Relaxed point defects in SrCa2O3 (P-3m1)

Each is one defect in a periodic cell, named by the atoms that it adds and removes. Nearby atoms may have rearranged, and its site needn't be the most stable one. Unless it was free, the lattice is the bulk crystal's, which may come from another functional.

One interstitial Si atom (Ca18O27SiSr9, charge +2), loosely relaxed in r2SCAN:
55
Lattice="-10.4221 0 0 -5.2111 -9.0258 0 -5.2111 3.0086 8.5348" pbc="T T T"
Sr -10.429 -6.005 0.075
Sr -8.772 -2.968 0.091
Sr -7.079 0.016 0.098
O -6.266 -8.158 1.535
O -5.256 -4.891 1.541
O -3.493 -1.975 1.518
O -10.413 -8.037 1.569
O -12.209 -5.073 1.572
O -8.64 -5.091 1.588
O -10.663 -2.332 1.557
O -6.905 -2.043 1.56
O -14.038 -7.53 1.788
Si -9.916 0.251 1.964
Ca -10.465 -4.082 2.919
Ca -13.891 -3.957 2.888
Ca -6.958 -4.025 2.908
Ca -12.213 -1.181 2.87
Ca -5.16 -1.025 2.887
Ca -12.155 -6.97 2.974
Ca -8.769 -6.993 2.99
Ca -15.668 -6.515 3.096
Ca -8.356 -1.366 3.118
O -10.19 0.098 3.683
O -13.848 -0.014 4.222
O -10.444 -6.069 4.338
O -7.016 -5.996 4.324
O -8.694 -3.132 4.339
O -15.662 -3.02 4.299
O -12.185 -3.01 4.297
O -6.916 -0.047 4.257
O -13.924 -5.913 4.357
Ca -12.248 -4.973 5.588
Ca -8.665 -5.013 5.635
Ca -10.448 -2.111 5.649
Ca -5.23 0.876 5.559
Ca -8.698 0.997 5.573
Ca -6.911 -2.054 5.727
Ca -13.897 -2.007 5.674
Ca -12.235 1.022 5.675
Ca -15.664 -4.953 5.761
O -8.772 -1.012 6.867
O -13.863 1.941 6.93
O -7.123 1.904 6.893
O -10.453 -3.991 6.96
O -15.635 -1.014 6.998
O -12.152 -1.014 6.955
O -10.484 2.027 6.982
O -17.408 -4.017 7.086
O -13.883 -4.017 7.067
Sr -10.55 -6.146 7.935
Sr -12.145 -2.988 8.533
Sr -8.744 -2.93 8.514
Sr -7.024 -0.063 8.506
Sr -10.466 0.032 8.491
Sr -8.759 2.972 8.488

One interstitial Si atom (Ca18O27SiSr9, charge +4), loosely relaxed in r2SCAN:
55
Lattice="-10.4221 0 0 -5.2111 -9.0258 0 -5.2111 3.0086 8.5348" pbc="T T T"
Sr -6.936 -5.988 0.016
Sr -3.493 -5.988 0.016
Sr -8.655 -3.012 0.016
Sr -1.774 -3.014 0.016
Sr -6.931 -0.03 0.016
Sr -3.499 -0.03 0.016
Sr -10.423 -6.022 0.092
O -10.426 -8.033 1.602
O -12.167 -5.013 1.598
O -8.682 -5.011 1.6
O -5.213 -4.987 1.558
O -6.925 -2.024 1.556
O -3.501 -2.023 1.557
O -14.291 -8.252 1.653
O -6.557 -8.252 1.655
O -10.424 -1.553 1.654
Si -10.424 -0.002 2.182
Ca -13.91 -4.007 2.923
Ca -6.938 -4.007 2.925
Ca -5.213 -1.021 2.924
Ca -12.101 -6.985 3.004
Ca -8.749 -6.986 3.002
Ca -10.426 -4.085 3.003
Ca -15.635 -6.587 3.1
Ca -12.539 -1.224 3.099
Ca -8.308 -1.225 3.1
O -10.423 -0.003 3.829
O -17.394 -5.999 4.311
O -13.879 -5.998 4.311
O -10.423 -6.02 4.338
O -15.635 -3.012 4.327
O -12.17 -3.04 4.311
O -8.682 -3.041 4.309
O -6.921 0.006 4.309
O -3.505 0.006 4.31
Ca -12.238 -4.973 5.621
Ca -8.611 -4.973 5.623
Ca -5.214 0.912 5.624
Ca -10.425 -2.058 5.676
Ca -12.206 1.025 5.676
Ca -8.643 1.025 5.676
Ca -15.637 -4.962 5.769
Ca -13.947 -2.035 5.767
Ca -6.902 -2.037 5.766
O -10.426 -3.936 6.98
O -12.156 -1.002 6.999
O -8.693 -1.003 6.995
O -13.833 1.966 6.98
O -10.425 1.996 6.997
O -7.018 1.965 6.982
O -17.393 -4.024 7.097
O -13.877 -4.026 7.095
O -15.636 -0.983 7.096
Sr -10.427 -6.018 7.985
Sr -10.422 -0.003 8.528

One interstitial Si atom (Ca18O27SiSr9, atomic moments summing to 1 μB), loosely relaxed in r2SCAN:
55
Lattice="-10.4221 0 0 -5.2111 -9.0258 0 -5.2111 3.0086 8.5348" pbc="T T T"
Sr -13.88 -6.04 0.008
Sr -12.135 -3.018 0.007
Sr -10.445 0.009 0.086
O -13.872 -8.018 1.546
O -10.434 -7.998 1.498
O -7.015 -7.989 1.51
O -12.169 -5.013 1.548
O -8.716 -5.023 1.497
O -5.242 -4.955 1.464
O -10.419 -2.035 1.545
O -6.917 -2.027 1.461
O -3.543 -2.014 1.462
Ca -15.666 -6.763 2.75
Ca -8.532 -1.096 2.716
Ca -12.402 -1.109 2.75
Ca -12.149 -7.012 2.891
Ca -8.711 -7.008 2.883
Ca -13.916 -4.002 2.873
Ca -10.427 -4.031 2.89
Ca -6.976 -4.004 2.879
Ca -5.234 -0.988 2.88
O -13.903 -5.968 4.249
O -6.985 -6.001 4.247
O -8.669 -3.21 4.217
O -12.207 -3.034 4.25
O -5.239 -2.997 4.218
O -3.509 0.02 4.247
Si -10.525 0.055 4.211
O -6.768 0.081 4.216
O -10.442 -6.009 4.283
O -9.217 -0.699 4.789
Ca -15.685 -4.971 5.602
Ca -12.182 -5.006 5.621
Ca -8.711 -5.013 5.629
Ca -13.962 -1.989 5.6
Ca -7.117 -1.911 5.581
Ca -5.23 1.019 5.629
Ca -10.516 -2.236 5.747
Ca -8.537 1.196 5.746
Ca -12.394 1.134 5.759
O -17.397 -4.009 6.97
O -13.93 -3.995 6.964
O -15.651 -0.987 6.97
O -12.222 -1.017 6.991
O -10.444 2.06 6.991
O -10.459 -4.067 7.05
O -13.96 2.039 7.076
O -6.923 2.06 7.051
O -8.603 -1.056 7.242
Sr -10.431 0.001 8.444
Sr -17.37 -5.971 8.524
Sr -13.941 -5.964 8.516
Sr -15.682 -2.985 8.492
Sr -12.229 -3.002 8.517
Sr -13.939 -0.028 8.524

One interstitial Si atom (Ca18O27SiSr9, charge -2), loosely relaxed in r2SCAN:
55
Lattice="-10.4221 0 0 -5.2111 -9.0258 0 -5.2111 3.0086 8.5348" pbc="T T T"
Sr -12.16 -9.002 0.028
Sr -8.723 -3.071 0.016
Sr -5.169 -3.069 0.019
O -6.951 -8.058 1.428
Si -12.168 -5.072 1.431
O -13.989 -8.172 1.506
O -10.333 -8.167 1.505
O -8.56 -5.073 1.502
O -5.344 -5.073 1.499
O -6.949 -2.043 1.524
O -10.385 -1.933 1.506
O -3.515 -1.929 1.502
Ca -15.651 -7.068 2.839
Ca -8.681 -7.064 2.843
Ca -12.164 -1.014 2.845
Ca -12.164 -7.242 2.936
Ca -6.952 -4.063 2.872
Ca -14.066 -3.964 2.915
Ca -10.265 -3.939 2.908
Ca -8.698 -1.032 2.871
Ca -5.2 -1.034 2.872
O -12.158 -5.035 3.13
O -17.374 -6.073 4.241
O -13.881 -0.03 4.242
O -10.439 -0.026 4.24
O -14.146 -6.201 4.323
O -10.179 -6.207 4.339
O -8.642 -3.022 4.273
O -5.257 -3.023 4.271
O -12.156 -2.745 4.332
O -6.951 -0.098 4.274
Ca -12.152 -5.049 5.407
Ca -15.662 -5.098 5.591
Ca -8.66 -5.1 5.59
Ca -13.873 -1.998 5.591
Ca -10.451 -1.991 5.593
Ca -6.949 -2.044 5.617
Ca -12.161 0.969 5.628
Ca -8.742 0.967 5.596
Ca -5.159 0.958 5.593
O -13.831 -4.09 6.838
O -10.495 -4.09 6.843
O -6.954 2.041 6.834
O -17.372 -4.075 6.918
O -15.608 -1.023 6.92
O -8.709 -1.023 6.92
O -12.16 -1.006 7.024
O -13.866 1.951 7.028
O -10.453 1.955 7.024
Sr -15.481 -3.129 8.338
Sr -8.832 -3.131 8.334
Sr -6.946 0.142 8.361
Sr -12.162 -3.06 8.451
Sr -8.672 2.977 8.451
Sr -5.224 2.976 8.454

One interstitial Si atom (Ca18O27SiSr9, charge -1, atomic moments summing to 0.5 μB), loosely relaxed in r2SCAN:
55
Lattice="-10.4221 0 0 -5.2111 -9.0258 0 -5.2111 3.0086 8.5348" pbc="T T T"
Sr -8.685 -3.058 0.001
Sr -5.148 -3.083 0.02
Sr -6.939 -0.028 0.002
O -6.942 -8.064 1.44
Si -12.249 -5.014 1.428
O -13.925 -8.111 1.498
O -10.376 -8.114 1.499
O -8.623 -5.066 1.498
O -5.339 -5.075 1.513
O -10.397 -2.002 1.497
O -6.946 -2.046 1.532
O -3.515 -1.922 1.513
Ca -15.639 -7.058 2.846
Ca -8.662 -7.072 2.848
Ca -12.161 -1.029 2.847
Ca -12.12 -7.258 2.942
Ca -6.955 -4.066 2.873
Ca -10.235 -3.977 2.938
Ca -14.104 -3.921 2.947
Ca -8.695 -1.035 2.873
Ca -5.202 -1.027 2.871
O -12.202 -5.028 3.069
O -17.377 -6.07 4.242
O -13.887 -0.026 4.243
O -10.43 -0.033 4.226
O -14.124 -6.186 4.332
O -10.209 -6.184 4.309
O -8.648 -3.028 4.271
O -5.278 -3.008 4.283
O -12.163 -2.781 4.33
O -6.945 -0.084 4.27
Ca -12.176 -5.043 5.411
Ca -15.662 -5.102 5.594
Ca -8.66 -5.109 5.594
Ca -13.869 -1.992 5.596
Ca -10.452 -1.995 5.587
Ca -6.949 -2.044 5.618
Ca -12.148 0.961 5.616
Ca -8.74 0.966 5.588
Ca -5.152 0.968 5.597
O -13.842 -4.082 6.849
O -17.368 -4.079 6.949
O -10.491 -4.09 6.859
O -8.697 -1.035 6.919
O -6.95 2.044 6.86
O -15.608 -1.029 6.954
O -12.15 -1.014 7.017
O -10.441 1.946 7.018
O -13.874 1.954 7.012
Sr -15.475 -3.137 8.34
Sr -8.831 -3.144 8.3
Sr -6.936 0.137 8.31
Sr -12.155 -3.06 8.462
Sr -8.673 2.974 8.461
Sr -5.216 2.974 8.466

One interstitial Si atom (Ca18O27SiSr9, charge +1, atomic moments summing to 0.6 μB), loosely relaxed in r2SCAN:
55
Lattice="-10.4221 0 0 -5.2111 -9.0258 0 -5.2111 3.0086 8.5348" pbc="T T T"
Sr -13.945 -6.073 0.101
Sr -10.412 -6.033 0.082
Sr -6.875 -6.142 0.158
O -10.47 -8.066 1.545
O -7.265 -8.147 1.53
O -10.422 -2.184 1.472
O -6.932 -2.055 1.512
O -3.473 -2.034 1.501
O -12.193 -5.067 1.575
O -8.667 -5.045 1.581
O -5.219 -4.799 1.57
O -13.596 -8.254 1.666
Si -15.261 -8.179 2.003
Ca -12.196 -1.031 2.785
Ca -8.73 -7.063 2.918
Ca -10.434 -4.055 2.907
Ca -13.82 -3.898 2.899
Ca -7.033 -3.933 2.899
Ca -8.552 -1.225 2.902
Ca -5.192 -1.045 2.88
Ca -12.1 -7.035 2.963
Ca -15.706 -6.163 3.347
O -10.276 0.421 3.68
O -10.449 -6.056 4.325
O -13.79 -5.911 4.342
O -15.649 -3.094 4.294
O -12.117 -2.97 4.271
O -8.723 -3.028 4.311
O -13.894 -0.067 4.267
O -6.94 -0.1 4.275
O -7.147 -5.94 4.372
Ca -12.178 -4.997 5.639
Ca -5.222 0.88 5.568
Ca -12.229 1.02 5.591
Ca -8.675 1.004 5.554
Ca -8.722 -5.019 5.664
Ca -10.436 -2.17 5.74
Ca -13.868 -2.024 5.659
Ca -6.957 -2.041 5.693
Ca -15.633 -4.89 5.832
O -8.742 -1.063 6.949
O -12.115 -1.026 6.922
O -7.07 1.887 6.906
O -10.455 1.967 6.852
O -10.435 -4.086 7.028
O -15.637 -1.041 6.998
O -13.863 1.913 6.957
O -17.396 -4.015 7.089
O -13.883 -3.999 7.058
Sr -5.312 2.727 8.161
Sr -13.865 -0.105 8.508
Sr -6.99 -0.104 8.511
Sr -10.429 -0.016 8.469
Sr -12.131 2.932 8.491
Sr -8.746 2.952 8.501
